Relaxed structures from a DFT study of Si on C's site near the interface of SiO2 on 4H-SiC(11-20)

They can include metastable forms and reference structures, such as a clean host or a free molecule. Learned potentials proposed many of the starting structures, and made any amorphous part.

A periodic cell (C79H4O57Si107, charge -2), relaxed in HSE06:
247
Lattice="10.6618 0 0 0 10.0772 0 0.455 0.5969 26.1351" pbc="T T T"
Si 0.861 9.561 0.385
Si 2.934 0.14 0.585
C 8.065 2.05 0.619
C 6.465 9.419 0.593
Si 8.149 0.153 0.716
C 2.895 2.037 0.661
C 4.559 6.993 0.691
Si 6.364 7.524 0.69
Si 1.03 2.559 0.823
C 0.936 4.418 0.845
Si 4.547 5.112 0.767
Si 1.061 7.426 0.787
Si 6.317 2.646 0.855
C 6.303 4.511 0.884
Si 9.895 5.204 0.895
C 10.023 6.953 0.919
Si 5.468 0.062 2.186
Si 3.705 2.608 2.243
Si 8.991 2.645 2.205
Si 9.053 7.651 2.227
C 3.689 9.544 2.208
Si 10.687 0.148 2.336
C 5.455 1.951 2.339
C 3.678 4.485 2.304
Si 1.898 5.096 2.317
C 7.248 7.021 2.274
Si 3.695 7.638 2.251
C 8.945 9.566 2.284
C 0.095 2.022 2.354
C 8.975 4.494 2.368
Si 7.227 5.141 2.361
C 1.976 6.96 2.353
Si 2.781 0.101 3.745
Si 8.089 0.102 3.795
C 2.775 1.994 3.786
C 8.11 1.991 3.79
Si 0.994 2.63 3.841
Si 6.342 2.605 3.835
Si 4.563 5.137 3.817
Si 9.888 5.152 3.839
C 4.593 7.033 3.805
Si 1.009 7.641 3.797
Si 6.362 7.651 3.789
C 1.01 9.538 3.807
C 6.328 9.532 3.776
C 1 4.504 3.865
C 6.326 4.495 3.873
C 9.889 7.047 3.853
Si 3.667 2.618 5.318
Si 9.002 2.621 5.321
C 7.24 7.034 5.349
Si 3.679 7.66 5.315
Si 9.013 7.664 5.349
C 3.664 9.549 5.313
C 8.999 9.553 5.341
Si 0.12 10.174 5.333
Si 5.437 10.174 5.305
C 0.113 1.99 5.376
C 5.441 1.989 5.365
C 3.67 4.508 5.357
C 9.005 4.509 5.379
Si 1.899 5.148 5.357
Si 7.233 5.14 5.365
C 1.906 7.039 5.359
Si 2.78 10.182 6.844
C 2.778 1.999 6.866
C 8.108 2.001 6.873
Si 1.003 2.626 6.884
Si 6.333 2.622 6.878
C 1.012 4.514 6.903
C 6.339 4.511 6.902
Si 4.566 5.144 6.87
Si 9.899 5.148 6.882
C 4.572 7.039 6.864
C 9.905 7.041 6.896
Si 1.017 7.664 6.873
Si 6.346 7.663 6.858
C 1.007 9.551 6.882
C 6.335 9.551 6.858
Si 8.112 10.186 6.856
C 5.442 2.002 8.42
C 10.773 2.006 8.432
Si 3.667 2.626 8.387
Si 8.999 2.631 8.395
C 3.679 4.515 8.415
C 9.011 4.518 8.419
Si 1.907 5.15 8.415
Si 7.237 5.15 8.41
C 1.913 7.044 8.416
C 7.242 7.044 8.404
Si 3.686 7.666 8.383
Si 9.017 7.67 8.404
C 3.673 9.554 8.392
C 9.002 9.559 8.403
Si 5.447 10.186 8.385
Si 10.777 10.19 8.4
C 2.773 2.002 9.92
C 8.104 2.009 9.933
Si 6.331 2.632 9.944
Si 4.577 5.149 9.934
Si 9.91 5.155 9.929
C 4.585 7.042 9.915
C 9.918 7.049 9.941
Si 1.026 7.674 9.937
Si 6.359 7.672 9.922
C 1.004 9.566 9.944
C 6.336 9.562 9.931
Si 2.78 10.187 9.918
Si 8.111 10.192 9.922
Si 1.002 2.635 9.956
C 1.022 4.523 9.962
C 6.351 4.52 9.952
Si 3.656 2.629 11.437
Si 8.991 2.64 11.45
Si 3.699 7.662 11.433
C 5.428 2.014 11.488
C 10.761 2.029 11.517
C 3.69 4.511 11.472
C 9.029 4.529 11.463
Si 1.926 5.16 11.482
Si 7.252 5.157 11.467
C 1.927 7.053 11.471
C 7.277 7.053 11.454
Si 9.047 7.685 11.464
C 3.67 9.552 11.457
C 9 9.57 11.459
Si 5.432 10.2 11.452
Si 10.774 10.207 11.47
C 2.723 1.988 12.918
C 4.646 6.988 12.907
C 8.064 1.997 12.966
Si 6.316 2.64 13.029
C 6.372 4.523 13.021
Si 4.592 5.112 13.006
Si 9.952 5.19 12.962
C 9.955 7.069 13.008
Si 1.073 7.698 13.014
Si 6.38 7.692 12.956
C 0.995 9.572 13.002
C 6.297 9.582 12.984
Si 2.76 10.186 12.98
Si 8.074 10.178 12.978
Si 1.008 2.679 13.053
C 1.08 4.578 13.058
Si 3.561 2.554 14.434
Si 8.962 2.696 14.382
Si 3.861 7.642 14.402
C 9.036 4.572 14.457
Si 7.288 5.261 14.483
C 7.258 7.121 14.505
C 2.076 7.169 14.546
Si 9.018 7.654 14.525
C 3.713 9.485 14.47
C 8.978 9.511 14.46
Si 10.683 10.178 14.483
C 5.347 1.999 14.558
C 10.699 1.995 14.556
C 3.723 4.455 14.592
Si 1.989 5.286 14.606
Si 5.44 10.182 14.562
H 8.495 9.893 15.366
H 2.871 2.05 15.637
O 4.766 7.242 15.739
O 0.954 5.018 15.832
O 6.45 4.955 15.846
O 9.691 6.868 15.848
O 0.555 9.445 15.834
O 6.196 9.441 15.819
O 3.054 9.466 15.772
O 8.398 2.301 15.875
O 0.289 2.393 15.943
O 5.471 2.642 15.855
Si 10.007 5.259 15.904
Si 5.006 4.233 15.978
Si 6.301 7.8 15.98
Si 1.784 8.399 15.952
Si 9.617 2.74 16.872
O 9.568 4.352 17.185
O 4.415 4.582 17.409
O 6.956 7.503 17.435
O 1.667 7.689 17.382
O 9.517 1.911 18.206
Si 1.734 8.227 18.911
Si 7.216 8.172 18.913
O 8.578 9.052 18.888
Si 4.597 4.567 19.006
O 3.235 8.769 19.026
O 5.895 9.047 19.181
O 0.538 9.276 19.158
O 6.137 4.559 19.452
O 3.946 3.235 19.553
O 3.859 5.876 19.584
Si 9.261 2.231 19.772
O 4.259 0.788 19.875
Si 4.48 9.292 19.896
Si 9.784 9.431 19.927
O 7.738 2.623 20.045
O 1.548 7.069 19.998
O 7.411 7.141 20.126
O 1.794 2.037 20.205
O 10.227 3.413 20.228
Si 3.392 2.009 20.413
O 9.595 0.847 20.487
O 1.815 4.635 20.606
Si 2.594 6.002 20.604
Si 6.892 3.823 20.692
Si 1.011 3.287 20.936
O 9.736 8.558 21.259
O 7.824 4.93 21.383
O 4.467 8.655 21.372
Si 7.373 6.458 21.602
O 5.881 3.266 21.789
O 3.651 2.063 21.998
O 3.198 6.47 22.029
O 5.848 6.541 22.131
Si 4.497 7.386 22.383
O 0.971 3.134 22.464
O 8.364 7.083 22.71
Si 5.049 2.288 22.767
Si 9.118 8.52 22.759
O 5.832 0.902 22.99
O 7.97 9.614 23.078
O 0.522 1.136 23.703
O 10.343 8.714 23.787
Si 7.139 0.639 23.933
O 4.47 7.858 23.908
O 7.898 2.051 23.982
Si 0.782 2.769 24.067
O 9.992 3.546 24.14
O 4.733 2.958 24.176
O 2.244 3.615 24.408
O 7.556 4.514 24.491
Si 10.666 10.051 24.69
Si 8.6 3.244 24.838
Si 3.645 3.579 25.195
Si 3.981 8.238 25.402
O 6.495 10.338 25.385
O 9.23 10.334 25.43
O 7.448 7.298 25.507
O 4.001 9.876 25.492
O 4.241 5.056 25.597
Si 7.774 5.693 25.593
O 2.505 7.571 25.63
O 0.682 2.418 25.778
H 6.008 2.766 25.844
O 9.355 5.421 25.795
H 1.862 5.408 26.075

A periodic cell (C80H4O57Si106), relaxed in r2SCAN:
247
Lattice="10.6618 0 0 0 10.0772 0 0.455 0.5969 26.1351" pbc="T T T"
Si 2.652 0.093 0.58
C 2.755 1.982 0.618
C 8.028 2.089 0.587
C 4.48 7.02 0.637
Si 6.286 7.565 0.632
C 6.425 9.449 0.552
C 0.878 9.474 0.578
Si 8.102 0.204 0.715
Si 4.498 5.115 0.691
Si 1.078 7.674 0.734
Si 0.961 2.575 0.784
Si 6.275 2.679 0.791
C 0.91 4.44 0.794
C 6.28 4.554 0.809
Si 9.888 5.144 0.882
C 10.096 6.965 1.103
Si 5.387 0.091 2.121
Si 0.062 0.088 2.178
Si 3.629 2.592 2.189
Si 8.958 2.622 2.173
C 3.628 4.492 2.237
C 7.186 7.031 2.22
Si 3.644 7.666 2.205
C 3.589 9.553 2.153
C 8.938 9.599 2.249
C 0.07 1.973 2.292
C 5.396 1.979 2.27
C 8.945 4.494 2.319
Si 1.857 5.103 2.268
Si 7.177 5.141 2.313
C 1.864 6.998 2.295
Si 8.914 7.739 2.281
Si 2.742 0.101 3.732
C 0.963 9.54 3.738
C 6.28 9.549 3.71
Si 8.054 0.128 3.774
C 2.739 1.992 3.753
C 8.066 2.008 3.751
Si 0.959 2.604 3.803
Si 6.287 2.611 3.793
C 0.966 4.498 3.81
C 6.286 4.505 3.821
Si 4.513 5.128 3.775
Si 9.855 5.122 3.821
C 4.517 7.032 3.75
C 9.863 7.031 3.794
Si 0.977 7.663 3.8
Si 6.292 7.67 3.757
C 5.408 1.996 5.327
C 10.738 1.995 5.338
Si 3.631 2.618 5.299
Si 8.962 2.622 5.305
C 3.635 4.51 5.318
C 8.964 4.512 5.343
Si 1.862 5.137 5.333
Si 7.186 5.141 5.337
C 1.865 7.034 5.325
C 7.182 7.041 5.3
Si 3.639 7.663 5.301
Si 8.947 7.679 5.327
C 3.63 9.549 5.283
C 8.954 9.558 5.304
Si 5.403 10.182 5.281
Si 10.741 10.182 5.297
C 2.749 2.002 6.842
C 8.078 2.005 6.847
C 4.533 7.04 6.835
C 9.865 7.042 6.842
Si 6.305 7.669 6.845
C 0.972 9.554 6.839
C 6.301 9.556 6.827
Si 2.75 10.185 6.835
Si 8.077 10.19 6.848
Si 0.972 2.624 6.869
Si 6.301 2.625 6.861
C 0.978 4.515 6.871
C 6.306 4.515 6.869
Si 4.531 5.144 6.854
Si 9.865 5.144 6.864
Si 0.982 7.668 6.858
C 5.418 2.006 8.4
C 10.749 2.009 8.411
Si 3.641 2.628 8.382
Si 8.974 2.633 8.387
C 3.651 4.518 8.393
C 8.983 4.522 8.394
Si 1.877 5.15 8.404
Si 7.206 5.151 8.397
C 1.878 7.046 8.39
C 7.208 7.047 8.377
Si 3.654 7.669 8.377
Si 8.981 7.676 8.388
C 3.643 9.556 8.374
C 8.974 9.561 8.379
Si 5.419 10.19 8.38
Si 10.752 10.192 8.39
C 2.755 2.005 9.912
C 8.086 2.012 9.92
Si 6.31 2.634 9.942
C 0.999 4.525 9.946
C 6.328 4.523 9.935
Si 4.553 5.151 9.931
Si 9.886 5.156 9.922
C 4.558 7.045 9.903
C 9.891 7.051 9.913
Si 1.002 7.677 9.933
Si 6.333 7.676 9.92
C 0.981 9.568 9.928
C 6.313 9.565 9.918
Si 2.759 10.189 9.921
Si 8.09 10.195 9.921
Si 0.982 2.637 9.955
Si 3.641 2.631 11.445
C 7.254 7.057 11.446
Si 3.681 7.664 11.443
C 5.414 2.018 11.484
C 10.748 2.032 11.514
Si 8.977 2.643 11.451
C 3.674 4.514 11.469
C 9.011 4.532 11.452
Si 1.909 5.162 11.484
Si 7.233 5.159 11.464
C 1.907 7.055 11.463
Si 9.027 7.688 11.46
C 3.653 9.554 11.457
C 8.983 9.572 11.451
Si 5.416 10.203 11.461
Si 10.759 10.208 11.477
C 2.717 1.992 12.929
C 4.63 6.993 12.92
C 8.053 2 12.963
Si 6.306 2.645 13.038
C 6.36 4.528 13.018
Si 4.579 5.116 13.018
Si 9.941 5.19 12.963
C 9.943 7.071 12.998
Si 1.064 7.699 13.025
Si 6.366 7.695 12.97
C 0.984 9.574 13.008
C 6.284 9.585 12.991
Si 2.75 10.187 12.998
Si 8.062 10.181 12.986
Si 0.999 2.682 13.068
C 1.07 4.58 13.058
Si 8.947 2.695 14.389
Si 3.863 7.638 14.44
Si 3.55 2.555 14.458
C 9.031 4.571 14.456
Si 7.289 5.264 14.484
C 7.256 7.125 14.514
Si 9.014 7.657 14.53
C 3.714 9.481 14.488
C 8.971 9.513 14.463
Si 10.676 10.178 14.504
C 5.339 1.998 14.572
C 10.684 1.992 14.568
C 3.718 4.458 14.613
Si 1.98 5.285 14.624
C 2.069 7.168 14.563
Si 5.44 10.182 14.591
H 8.485 9.892 15.37
H 2.844 2.043 15.647
O 0.944 4.997 15.845
O 9.7 6.868 15.846
O 4.79 7.243 15.775
O 6.206 9.447 15.847
O 3.048 9.46 15.808
O 8.36 2.299 15.873
O 5.457 2.644 15.887
O 6.468 4.947 15.85
Si 9.996 5.252 15.916
O 0.544 9.44 15.857
O 10.919 2.38 15.981
Si 5.015 4.245 15.999
Si 6.334 7.805 16.026
Si 1.773 8.392 15.981
Si 9.567 2.733 16.892
O 9.533 4.35 17.194
O 4.489 4.633 17.449
O 1.664 7.666 17.407
O 7.065 7.537 17.47
O 9.419 1.91 18.23
Si 4.727 4.533 19.035
Si 1.857 8.12 18.951
Si 7.376 8.169 18.973
O 3.413 8.534 19.011
O 8.785 8.983 19.041
O 6.069 9.08 19.225
O 0.749 9.238 19.319
O 4.091 3.169 19.518
O 6.273 4.534 19.491
O 4.231 0.693 19.743
O 3.981 5.79 19.705
Si 9.329 2.238 19.811
Si 4.596 9.229 19.851
O 1.635 6.922 20.005
O 1.857 2.046 20.091
Si 9.988 9.427 20.072
O 10.326 3.452 20.155
O 7.523 7.143 20.216
Si 3.446 1.949 20.311
O 7.832 2.591 20.258
O 9.767 0.877 20.523
Si 2.706 5.932 20.698
Si 6.975 3.839 20.786
Si 1.069 3.219 20.926
O 1.965 4.551 20.906
O 4.602 8.672 21.367
O 7.901 4.942 21.503
O 10.014 8.665 21.496
Si 7.529 6.495 21.706
O 3.699 1.973 21.908
O 5.896 3.329 21.863
O 3.323 6.495 22.09
O 6.017 6.629 22.293
O 0.858 2.787 22.402
Si 4.616 7.426 22.389
Si 5.062 2.24 22.709
O 8.58 7.086 22.807
O 5.905 0.865 22.888
Si 9.343 8.528 22.964
O 8.129 9.584 23.217
Si 7.157 0.607 23.88
O 4.489 7.956 23.906
O 0.848 1.006 23.955
O 7.917 2.017 23.99
Si 0.795 2.707 24.04
O 10.006 3.549 24.084
O 10.493 8.696 24.142
O 4.682 2.812 24.162
O 2.21 3.612 24.315
O 7.634 4.547 24.47
Si 8.617 3.229 24.783
Si 10.904 10.077 25.032
Si 3.597 3.504 25.127
Si 3.94 8.329 25.347
O 6.442 10.329 25.323
O 7.379 7.371 25.444
Si 7.758 5.773 25.523
O 3.812 9.958 25.474
O 4.203 4.987 25.55
O 2.409 7.739 25.591
O 9.405 10.365 25.583
O 9.389 5.768 25.717
O 0.571 2.495 25.764
H 5.993 2.803 25.766
H 1.821 5.425 26.012

A periodic cell (C159H8O114Si213, charge +2), relaxed in HSE06:
494
Lattice="10.6618 10.0772 0 -10.6618 10.0772 0 0.455 0.5969 26.1351" pbc="T T T"
C 4.556 7.048 0.603
Si 1.118 7.283 0.619
Si 6.359 7.584 0.637
C -4.166 9.477 0.619
C 6.363 9.494 0.607
Si -7.861 10.22 0.632
C -7.855 12.131 0.601
C 8.066 12.172 0.559
Si 4.606 5.137 0.732
C -6.108 7.074 0.668
Si -4.306 7.589 0.686
Si 8.072 10.274 0.726
C -2.579 12.108 0.677
C 2.708 12.276 0.726
Si 0.998 2.577 0.79
C 0.887 4.464 0.809
Si -0.816 5.204 0.842
C -0.686 7.058 0.758
C -9.596 9.524 0.754
Si -2.459 10.224 0.79
Si -4.338 12.754 0.8
Si 6.304 12.794 0.812
C -4.283 14.625 0.801
C 0.949 14.768 0.831
Si 4.557 15.273 0.763
Si -0.746 15.499 0.833
C -0.629 17.339 0.761
C -4.352 4.586 0.854
Si 1.165 17.77 0.905
Si 1.074 13.003 1.041
Si 2.411 10.431 1.058
Si 0.105 0.158 2.238
Si -1.674 2.682 2.176
C 3.681 4.552 2.241
C -3.378 7.098 2.247
C 1.924 7.106 2.237
C 7.253 7.1 2.218
Si 3.694 7.716 2.183
C -6.967 9.618 2.197
C 3.628 9.617 2.231
C 8.981 9.66 2.24
Si -5.183 10.212 2.171
Si 5.411 10.22 2.165
Si -6.982 12.73 2.196
Si -1.688 12.826 2.214
C 0.093 2.031 2.284
C -1.675 4.564 2.326
Si 1.9 5.146 2.27
Si -3.431 5.21 2.347
Si -6.927 7.728 2.267
Si -1.591 7.731 2.276
C -1.509 9.629 2.256
Si 0.28 10.334 2.323
C -5.219 12.101 2.276
C 5.42 12.113 2.289
C 0.078 12.213 2.302
Si 3.688 12.805 2.302
C -1.638 14.714 2.287
C 3.687 14.67 2.303
Si -3.418 15.299 2.315
Si -1.637 17.862 2.253
Si 1.941 15.322 2.378
C 1.989 17.161 2.398
C 4.575 7.104 3.732
C -4.265 9.615 3.724
C 6.325 9.614 3.725
C -7.879 12.136 3.745
C 8.105 12.149 3.747
Si 1.003 2.673 3.801
C -4.323 4.569 3.846
C 1.019 4.569 3.809
Si -0.756 5.195 3.833
Si 4.567 5.2 3.785
C -6.039 7.115 3.793
C -0.737 7.095 3.8
Si -4.269 7.733 3.788
Si 1.026 7.733 3.799
Si 6.353 7.73 3.756
C -9.639 9.618 3.77
Si -7.858 10.246 3.754
Si 2.811 10.236 3.843
Si -2.486 10.264 3.782
Si 8.101 10.264 3.777
C 2.777 12.141 3.797
C -2.534 12.16 3.76
Si -4.324 12.752 3.799
Si 6.333 12.755 3.818
C -4.322 14.646 3.809
Si -0.762 15.311 3.835
Si 4.588 15.302 3.836
C -0.752 17.204 3.791
C 1.044 9.621 3.86
Si 1.016 12.801 3.877
C 1.017 14.67 3.855
Si 1.03 17.819 3.852
Si 0.126 0.175 5.317
C 0.119 2.065 5.33
Si -1.656 2.688 5.311
C -1.645 4.574 5.348
C 3.685 4.574 5.315
Si 1.914 5.204 5.34
C -3.4 7.103 5.323
C 1.922 7.101 5.312
C 7.237 7.107 5.297
Si -6.958 7.736 5.326
Si -1.631 7.729 5.338
Si 3.697 7.72 5.303
C -6.965 9.62 5.29
C -1.638 9.621 5.325
C 3.702 9.608 5.338
C 9.004 9.627 5.304
Si -5.185 10.246 5.29
Si 5.466 10.243 5.309
C -5.205 12.136 5.321
C 5.453 12.136 5.34
Si -6.984 12.76 5.299
Si -1.658 12.777 5.325
Si 3.685 12.771 5.346
C -1.651 14.663 5.341
C 3.685 14.661 5.346
Si -3.43 15.288 5.34
Si -1.65 17.816 5.326
Si -3.416 5.207 5.362
Si 0.132 10.246 5.37
C 0.116 12.141 5.354
Si 1.917 15.302 5.383
C 1.925 17.19 5.362
C -6.072 7.106 6.849
C 4.583 7.098 6.83
Si 6.356 7.727 6.844
C -9.643 9.623 6.848
C -4.309 9.617 6.833
C 6.355 9.615 6.838
Si -7.863 10.25 6.839
C -7.872 12.142 6.831
C -2.543 12.143 6.848
C 8.121 12.143 6.848
Si 1.014 2.689 6.869
C -4.308 4.577 6.881
C 1.024 4.578 6.868
Si -0.749 5.208 6.876
Si 4.577 5.204 6.857
C -0.74 7.103 6.858
Si -4.298 7.729 6.857
Si 1.033 7.726 6.866
C 1.026 9.615 6.882
Si 2.799 10.245 6.874
Si -2.537 10.25 6.859
Si 8.126 10.251 6.853
C 2.789 12.141 6.859
Si -4.319 12.765 6.863
Si 1.016 12.772 6.895
Si 6.348 12.765 6.877
C -4.312 14.653 6.863
C 1.019 14.658 6.889
Si -0.756 15.294 6.876
Si 4.583 15.29 6.882
C -0.751 17.188 6.852
Si 1.026 17.814 6.882
C 0.124 2.069 8.405
Si -1.65 2.692 8.395
C -1.639 4.579 8.397
C 3.689 4.574 8.385
Si -3.412 5.21 8.41
Si 1.917 5.207 8.406
C -3.406 7.104 8.383
C 1.924 7.102 8.388
C 7.25 7.104 8.372
Si -6.966 7.729 8.384
Si -1.633 7.729 8.396
Si 3.697 7.723 8.375
C -6.979 9.616 8.372
C -1.647 9.618 8.384
C 3.689 9.612 8.39
C 9.016 9.621 8.381
Si -5.205 10.248 8.379
Si 0.128 10.248 8.413
Si 5.462 10.246 8.387
Si 10.79 10.254 8.395
C -5.209 12.14 8.389
C 0.121 12.143 8.414
C 5.456 12.141 8.401
Si -6.985 12.763 8.377
Si -1.653 12.77 8.391
Si 3.682 12.766 8.397
C -1.644 14.657 8.392
C 3.689 14.655 8.402
Si -3.418 15.287 8.397
Si 1.916 15.291 8.422
C 1.92 17.185 8.402
Si -1.639 17.81 8.392
C -4.301 4.577 9.938
C 1.03 4.578 9.939
Si -0.743 5.21 9.928
Si 4.584 5.204 9.923
C -6.068 7.1 9.899
C -0.734 7.103 9.918
C 4.594 7.097 9.891
Si -4.294 7.729 9.917
Si 1.035 7.729 9.931
Si 6.367 7.728 9.911
C -9.65 9.625 9.927
C -4.317 9.618 9.911
C 1.016 9.62 9.937
C 6.349 9.617 9.915
Si -7.873 10.245 9.915
Si -2.542 10.247 9.919
Si 2.792 10.243 9.928
Si 8.123 10.249 9.921
C -7.88 12.136 9.896
C -2.549 12.141 9.91
C 2.785 12.135 9.909
C 8.118 12.144 9.924
Si -4.323 12.765 9.933
Si 6.345 12.766 9.945
C -4.304 14.653 9.926
C 1.028 14.656 9.947
Si -0.745 15.29 9.923
Si 4.587 15.285 9.937
C -0.738 17.184 9.915
Si 1.032 17.811 9.936
Si 1.011 2.691 9.953
Si 1.013 12.769 9.958
C -3.378 7.105 11.436
C 7.283 7.105 11.43
Si -6.957 7.715 11.428
Si 3.706 7.713 11.424
C -6.985 9.604 11.445
C -1.654 9.62 11.444
C 9.008 9.624 11.448
Si -5.223 10.253 11.447
Si -6.999 12.759 11.427
Si -1.662 12.769 11.44
Si 3.668 12.759 11.438
C -1.628 14.657 11.443
C 0.109 2.083 11.508
Si -1.66 2.693 11.463
C -1.627 4.58 11.454
C 3.695 4.563 11.451
Si -3.403 5.209 11.468
Si 1.931 5.211 11.476
C 1.933 7.103 11.454
Si -1.608 7.735 11.457
C 3.68 9.603 11.452
Si 0.119 10.257 11.474
Si 5.443 10.253 11.45
Si 10.781 10.262 11.471
C -5.226 12.144 11.465
C 5.443 12.144 11.476
C 0.107 12.157 11.502
C 3.697 14.641 11.461
Si -3.404 15.286 11.456
Si 1.932 15.29 11.481
C 1.932 17.184 11.456
Si -1.61 17.815 11.456
C -6.01 7.036 12.892
C 4.653 7.037 12.887
Si -4.277 7.74 12.945
Si 6.386 7.741 12.94
C -7.932 12.114 12.902
C -2.59 12.12 12.943
C 2.73 12.112 12.905
C -4.284 4.571 13.015
C 1.083 4.625 13.045
Si -0.71 5.233 12.967
Si 4.598 5.16 12.992
C -0.703 7.114 12.995
Si 1.077 7.743 13.009
C -4.358 9.629 12.972
C 1 9.617 12.998
C 6.306 9.63 12.973
Si -7.898 10.236 12.978
Si -2.581 10.225 12.972
Si 2.764 10.233 12.983
Si 8.083 10.227 12.981
C 8.082 12.124 12.988
Si -4.338 12.764 13.016
Si 1.015 12.803 13.049
Si 6.329 12.765 13.031
C -4.284 14.647 13.002
C 1.082 14.701 13.045
Si 4.597 15.237 13.004
Si -0.707 15.314 12.955
C -0.703 17.194 12.992
Si 1.075 17.825 13.006
C 0.999 19.7 12.999
Si 1.015 2.728 13.061
Si -1.688 2.736 14.434
Si -6.802 7.686 14.388
Si 3.863 7.687 14.386
Si -7.091 12.674 14.42
Si 3.565 12.674 14.426
Si -1.694 12.813 14.364
C -1.624 14.688 14.446
C -1.626 4.615 14.471
Si -3.377 5.304 14.492
C -3.399 7.162 14.488
C 2.081 7.213 14.533
C 7.264 7.164 14.48
Si -1.639 7.702 14.518
C -6.946 9.529 14.468
C 3.716 9.53 14.471
C -1.678 9.557 14.452
C 8.987 9.554 14.457
Si 0.031 10.214 14.491
Si 10.691 10.225 14.496
C -5.304 12.119 14.542
C 0.044 12.109 14.548
C 5.353 12.121 14.549
Si -3.373 15.381 14.474
C 2.076 17.288 14.526
Si -1.637 17.773 14.519
C 0.055 2.044 14.587
C 3.728 4.5 14.569
Si 1.997 5.332 14.593
Si -5.216 10.225 14.559
Si 5.444 10.228 14.557
C 3.722 14.576 14.582
Si 1.988 15.406 14.599
H -2.169 9.938 15.355
H 8.495 9.933 15.361
H -7.784 12.166 15.62
H 2.872 12.165 15.626
O -5.902 7.276 15.723
O 4.767 7.277 15.719
O 0.964 5.064 15.819
O -0.959 6.925 15.84
O -7.605 9.497 15.771
O -4.462 9.474 15.812
O 0.565 9.472 15.844
O 3.067 9.497 15.779
O 6.201 9.481 15.808
O -2.272 12.412 15.849
O -5.183 12.768 15.835
O 5.481 12.765 15.844
O -4.22 15.087 15.837
O 0.955 15.129 15.825
O -0.973 16.976 15.841
O 0.557 19.556 15.845
O -4.234 5.013 15.851
Si -0.643 5.317 15.904
Si 6.299 7.838 15.943
O 0.288 12.506 15.937
Si -0.655 15.365 15.901
Si 1.784 18.509 15.934
O 0.325 2.435 15.978
Si -4.366 7.831 15.95
Si 1.797 8.429 15.956
O 8.447 12.424 15.952
Si 4.993 14.349 15.971
Si -5.659 14.355 15.954
Si -1.057 12.839 16.849
Si -0.987 2.812 16.93
O -1.058 4.429 17.207
O -1.092 14.446 17.183
O 1.659 17.742 17.335
O 4.376 4.591 17.388
O -3.709 7.502 17.4
O 6.956 7.534 17.396
O 1.716 7.677 17.374
O 4.353 14.637 17.409
O -1.18 11.957 18.16
O -1.013 2.077 18.334
Si -3.504 8.111 18.892
Si 7.205 8.127 18.886
Si 1.692 17.976 18.921
Si 1.711 7.897 18.969
O -2.091 8.904 19.001
O 8.583 8.985 18.954
Si -6.125 14.414 18.957
Si 4.517 14.399 18.981
O -7.415 8.179 19.238
O -4.81 9.019 19.151
O 5.863 8.954 19.248
O 3.23 8.279 19.335
O 0.576 8.99 19.328
O 0.581 19.073 19.333
O -6.754 13.009 19.351
O 3.827 13.024 19.403
O 6.072 14.337 19.38
O -4.572 14.421 19.378
O -6.796 10.542 19.609
O 3.715 5.463 19.74
Si -1.426 12.182 19.726
O 1.377 6.569 19.847
O 3.803 15.59 19.784
O 1.375 16.65 19.792
Si -1.362 2.139 19.903
Si -6.247 9.078 19.862
O 4.005 10.584 19.948
Si 4.454 9.062 20.014
Si -0.861 9.277 19.996
O -3.237 17.09 20.023
Si -0.863 19.349 20.001
O -3.462 7.031 20.087
O -2.955 12.49 20.092
O 7.749 12.521 20.176
O -0.496 13.415 20.202
O 1.713 1.909 20.291
Si -7.345 11.859 20.272
O 1.667 11.984 20.32
O -0.992 10.818 20.441
Si 3.275 11.909 20.396
O 9.68 10.788 20.5
Si -3.781 13.76 20.622
O -0.486 3.232 20.7
Si 2.452 5.713 20.705
Si 6.84 13.742 20.666
Si 2.493 15.886 20.673
Si 0.872 13.221 21.002
O 1.801 14.513 21.124
Si 0.991 2.968 21.272
O 1.779 4.373 21.271
O -2.968 4.844 21.337
O -2.792 14.863 21.253
O -0.935 8.485 21.401
O -6.088 8.691 21.427
Si -3.355 16.356 21.445
O -0.986 18.535 21.389
Si -3.528 6.334 21.535
O 4.635 8.545 21.541
O 5.738 6.182 21.829
O -6.906 11.881 21.826
O 5.797 13.3 21.803
O -4.805 13.35 21.783
O 3.059 6.499 21.988
O 3.571 12.082 21.987
O 2.999 16.707 21.983
O -5.037 6.381 22.125
Si 4.52 7.119 22.289
Si -6.279 7.39 22.365
O 0.474 12.876 22.523
O -2.592 6.996 22.67
Si -5.629 12.319 22.681
Si 4.969 12.317 22.744
O -2.56 17.043 22.68
O 1.012 2.342 22.775
Si -1.712 8.325 22.785
Si -1.722 18.425 22.812
O 5.811 10.978 23
O -4.683 11.071 23.027
O -2.658 9.548 23.205
O 7.897 9.525 23.177
O 4.699 7.22 23.894
O -6.282 7.868 23.912
Si 7.094 10.695 23.944
O -0.606 8.142 23.97
Si -3.416 10.75 23.951
O -2.392 12.005 24.037
O 7.977 12.055 24
Si 1.062 12.83 23.981
O -0.579 18.365 23.973
O -0.677 3.695 24.062
O -6.127 12.976 24.059
Si 0.829 3.117 24.17
O 1.66 11.331 24.218
O 4.596 12.928 24.195
O 2.199 4.007 24.375
O 2.216 13.88 24.424
O -3.123 4.518 24.469
O -2.758 14.465 24.501
O 3.579 9.357 24.562
Si -2.069 3.256 24.779
Si -1.838 13.17 25.007
O -0.179 13.154 24.978
Si 3.616 3.631 25.14
Si 2.408 10.272 25.141
Si 4.018 7.884 25.169
Si 3.646 13.707 25.215
Si -6.703 8.344 25.383
Si -0.462 8.74 25.433
O 6.351 10.403 25.4
O -4.091 10.459 25.416
Si -0.386 19.067 25.408
Si -2.921 5.739 25.537
O 7.516 7.329 25.488
O -3.172 7.376 25.504
O -6.775 9.98 25.497
O 9.112 10.108 25.542
Si -2.78 15.782 25.512
O 0.948 20.032 25.547
O 0.74 2.434 25.643
O 4.338 5.02 25.58
O 2.571 7.236 25.634
O 1.179 9.215 25.615
O -1.232 10.134 25.626
O 4.26 15.158 25.603
O -1.318 5.524 25.713
H -4.602 12.915 25.736
O -1.161 15.701 25.677
O 2.471 17.829 25.733
H 5.98 12.944 25.797
H 1.82 5.392 26.025
H 1.951 15.704 26.086
